Relaxed structures: Hf2S3

In Hf2S3, every S atom was replaced by O or Se. Each began in the structure of Hf2S3, and the atoms and the lattice relaxed within its symmetry.

Hf2S3 (C2/m), relaxed in r2SCAN (our DFT code):
{"group": "C2/m", "cell": {"a": 6.211, "b": 10.741, "c": 6.278, "beta": 109.2}, "sites": [["Hf", "2a", 0, 0, 0], ["Hf", "2d", 0, 0.5, 0.5], ["Hf", "4g", 0, 0.3249, 0], ["S", "4i", 0.2496, 0.5, 0.2467], ["S", "8j", 0.2488, 0.3319, 0.7397]]}

Hf2S3 (C2/m), relaxed in PBEsol (our DFT code):
{"group": "C2/m", "cell": {"a": 6.119, "b": 10.596, "c": 6.22, "beta": 109.16}, "sites": [["Hf", "2a", 0, 0, 0], ["Hf", "2d", 0, 0.5, 0.5], ["Hf", "4g", 0, 0.3279, 0], ["S", "4i", 0.2436, 0, 0.7467], ["S", "8j", 0.2496, 0.3299, 0.7363]]}

Hf2S3 (C2/m), relaxed in LDA (GPAW):
{"group": "C2/m", "cell": {"a": 6.069, "b": 10.516, "c": 6.159, "beta": 109.19}, "sites": [["Hf", "2a", 0, 0, 0], ["Hf", "2d", 0, 0.5, 0.5], ["Hf", "4g", 0, 0.3284, 0], ["S", "4i", 0.2422, 0, 0.7452], ["S", "8j", 0.2498, 0.3294, 0.7354]]}

Hf2S3 (C2/m), relaxed in mBEEF (VASP):
{"group": "C2/m", "cell": {"a": 6.177, "b": 10.672, "c": 6.271, "beta": 109.07}, "sites": [["Hf", "2a", 0, 0, 0], ["Hf", "2d", 0, 0.5, 0.5], ["Hf", "4g", 0, 0.3234, 0], ["S", "4i", 0.2463, 0.5, 0.2435], ["S", "8j", 0.2482, 0.3329, 0.7413]]}

Hf2S3 (C2/m), relaxed in r2SCAN+D3(BJ) (our DFT code):
{"group": "C2/m", "cell": {"a": 6.177, "b": 10.688, "c": 6.24, "beta": 109.26}, "sites": [["Hf", "2a", 0, 0, 0], ["Hf", "2d", 0, 0.5, 0.5], ["Hf", "4g", 0, 0.3258, 0], ["S", "4i", 0.2478, 0, 0.7508], ["S", "8j", 0.249, 0.3311, 0.7382]]}

Hf2S3 (C2/m), relaxed in HSE06 (our DFT code):
{"group": "C2/m", "cell": {"a": 6.191, "b": 10.703, "c": 6.283, "beta": 109.22}, "sites": [["Hf", "2a", 0, 0, 0], ["Hf", "2d", 0, 0.5, 0.5], ["Hf", "4g", 0, 0.325, 0], ["S", "4i", 0.2492, 0, 0.7523], ["S", "8j", 0.2485, 0.3313, 0.7384]]}

Hf2S3 (C2/m), relaxed in HSE12 (our DFT code):
{"group": "C2/m", "cell": {"a": 6.189, "b": 10.695, "c": 6.278, "beta": 109.24}, "sites": [["Hf", "2a", 0, 0, 0], ["Hf", "2d", 0, 0.5, 0.5], ["Hf", "4g", 0, 0.3246, 0], ["S", "4i", 0.2495, 0, 0.7527], ["S", "8j", 0.2483, 0.3313, 0.7382]]}

Hf2O3 (C2/m), relaxed in r2SCAN (our DFT code):
{"group": "C2/m", "cell": {"a": 5.376, "b": 9.168, "c": 5.426, "beta": 105.85}, "sites": [["Hf", "2a", 0, 0, 0], ["Hf", "2d", 0, 0.5, 0.5], ["Hf", "4g", 0, 0.3097, 0], ["O", "4i", 0.2072, 0.5, 0.2123], ["O", "8j", 0.2362, 0.3444, 0.7377]]}

Hf2O3 (C2/m), relaxed in PBEsol (our DFT code):
{"group": "C2/m", "cell": {"a": 5.35, "b": 9.196, "c": 5.364, "beta": 106.97}, "sites": [["Hf", "2a", 0, 0, 0], ["Hf", "2d", 0, 0.5, 0.5], ["Hf", "4g", 0, 0.3129, 0], ["O", "4i", 0.2146, 0.5, 0.2174], ["O", "8j", 0.2403, 0.3419, 0.74]]}

Hf2O3 (C2/m), relaxed in r2SCAN+D3(BJ) (our DFT code):
{"group": "C2/m", "cell": {"a": 5.358, "b": 9.15, "c": 5.405, "beta": 105.91}, "sites": [["Hf", "2a", 0, 0, 0], ["Hf", "2d", 0, 0.5, 0.5], ["Hf", "4g", 0, 0.3098, 0], ["O", "4i", 0.2083, 0.5, 0.213], ["O", "8j", 0.2369, 0.3439, 0.7369]]}

Hf2O3 (C2/m), relaxed in HSE06 (our DFT code):
{"group": "C2/m", "cell": {"a": 5.381, "b": 9.159, "c": 5.441, "beta": 105.8}, "sites": [["Hf", "2a", 0, 0, 0], ["Hf", "2d", 0, 0.5, 0.5], ["Hf", "4g", 0, 0.3096, 0], ["O", "4i", 0.2052, 0.5, 0.2109], ["O", "8j", 0.2347, 0.3449, 0.7381]]}

Hf2O3 (C2/m), relaxed in HSE12 (our DFT code):
{"group": "C2/m", "cell": {"a": 5.375, "b": 9.137, "c": 5.441, "beta": 105.66}, "sites": [["Hf", "2a", 0, 0, 0], ["Hf", "2d", 0, 0.5, 0.5], ["Hf", "4g", 0, 0.3092, 0], ["O", "4i", 0.204, 0.5, 0.21], ["O", "8j", 0.2343, 0.3451, 0.7376]]}

Hf2Se3 (C2/m), unstable to distortion according to a learned potential, relaxed in PBEsol (our DFT code):
{"group": "C2/m", "cell": {"a": 6.36, "b": 11.007, "c": 6.53, "beta": 108.99}, "sites": [["Hf", "2a", 0, 0, 0], ["Hf", "2d", 0, 0.5, 0.5], ["Hf", "4g", 0, 0.3308, 0], ["Se", "4i", 0.2369, 0, 0.7402], ["Se", "8j", 0.2498, 0.1721, 0.267]]}

Hf2Se3 (C2/m), unstable to distortion according to a learned potential, relaxed in LDA (GPAW):
{"group": "C2/m", "cell": {"a": 6.304, "b": 10.914, "c": 6.461, "beta": 109.03}, "sites": [["Hf", "2a", 0, 0, 0], ["Hf", "2d", 0, 0.5, 0.5], ["Hf", "4g", 0, 0.3312, 0], ["Se", "4i", 0.2356, 0, 0.7389], ["Se", "8j", 0.2497, 0.1725, 0.2676]]}

Hf2Se3 (C2/m), unstable to distortion according to a learned potential, relaxed in mBEEF (VASP):
{"group": "C2/m", "cell": {"a": 6.423, "b": 11.095, "c": 6.598, "beta": 108.77}, "sites": [["Hf", "2a", 0, 0, 0], ["Hf", "2d", 0, 0.5, 0.5], ["Hf", "4g", 0, 0.3239, 0], ["Se", "4i", 0.2493, 0.5, 0.2463], ["Se", "8j", 0.2486, 0.3315, 0.7377]]}

Hf2Se3 (C2/m), unstable to distortion according to a learned potential, relaxed in r2SCAN+D3(BJ) (our DFT code):
{"group": "C2/m", "cell": {"a": 6.424, "b": 11.113, "c": 6.554, "beta": 109.06}, "sites": [["Hf", "2a", 0, 0, 0], ["Hf", "2d", 0, 0.5, 0.5], ["Hf", "4g", 0, 0.3275, 0], ["Se", "4i", 0.243, 0, 0.7462], ["Se", "8j", 0.2494, 0.3295, 0.7349]]}

Hf2Se3 (C2/m), unstable to distortion according to a learned potential, relaxed in HSE06 (our DFT code):
{"group": "C2/m", "cell": {"a": 6.436, "b": 11.124, "c": 6.6, "beta": 108.99}, "sites": [["Hf", "2a", 0, 0, 0], ["Hf", "2d", 0, 0.5, 0.5], ["Hf", "4g", 0, 0.3266, 0], ["Se", "4i", 0.2441, 0, 0.7476], ["Se", "8j", 0.249, 0.3296, 0.7348]]}

Hf2Se3 (C2/m), unstable to distortion according to a learned potential, relaxed in HSE12 (our DFT code):
{"group": "C2/m", "cell": {"a": 6.432, "b": 11.115, "c": 6.595, "beta": 109.01}, "sites": [["Hf", "2a", 0, 0, 0], ["Hf", "2d", 0, 0.5, 0.5], ["Hf", "4g", 0, 0.326, 0], ["Se", "4i", 0.2446, 0, 0.7481], ["Se", "8j", 0.2488, 0.3296, 0.7346]]}

Hf2Se3 (C2/m), held on the lattice of Hf2S3, relaxed in r2SCAN (our DFT code):
{"group": "C2/m", "cell": {"a": 6.21, "b": 10.74, "c": 6.278, "beta": 109.2}, "sites": [["Hf", "2a", 0, 0, 0], ["Hf", "2d", 0, 0.5, 0.5], ["Hf", "4g", 0, 0.3364, 0], ["Se", "4i", 0.224, 0, 0.7271], ["Se", "8j", 0.2484, 0.1756, 0.2724]]}

Hf2Se3 (C2/m), held on the lattice of Hf2S3, relaxed in PBEsol (our DFT code):
{"group": "C2/m", "cell": {"a": 6.119, "b": 10.597, "c": 6.22, "beta": 109.16}, "sites": [["Hf", "2a", 0, 0, 0], ["Hf", "2d", 0, 0.5, 0.5], ["Hf", "4g", 0, 0.3405, 0], ["Se", "4i", 0.2151, 0, 0.7183], ["Se", "8j", 0.2478, 0.178, 0.2755]]}

Hf2Se3 (C2/m), held on the lattice of Hf2S3, relaxed in r2SCAN+D3(BJ) (our DFT code):
{"group": "C2/m", "cell": {"a": 6.177, "b": 10.688, "c": 6.24, "beta": 109.26}, "sites": [["Hf", "2a", 0, 0, 0], ["Hf", "2d", 0, 0.5, 0.5], ["Hf", "4g", 0, 0.3379, 0], ["Se", "4i", 0.2211, 0, 0.7242], ["Se", "8j", 0.2483, 0.1763, 0.2733]]}

Hf2Se3 (C2/m), held on the lattice of Hf2S3, relaxed in HSE06 (our DFT code):
{"group": "C2/m", "cell": {"a": 6.192, "b": 10.703, "c": 6.282, "beta": 109.22}, "sites": [["Hf", "2a", 0, 0, 0], ["Hf", "2d", 0, 0.5, 0.5], ["Hf", "4g", 0, 0.3367, 0], ["Se", "4i", 0.2216, 0, 0.725], ["Se", "8j", 0.2486, 0.1764, 0.274]]}

Hf2Se3 (C2/m), held on the lattice of Hf2S3, relaxed in HSE12 (our DFT code):
{"group": "C2/m", "cell": {"a": 6.189, "b": 10.694, "c": 6.278, "beta": 109.24}, "sites": [["Hf", "2a", 0, 0, 0], ["Hf", "2d", 0, 0.5, 0.5], ["Hf", "4g", 0, 0.3362, 0], ["Se", "4i", 0.222, 0, 0.7256], ["Se", "8j", 0.2488, 0.1763, 0.2742]]}
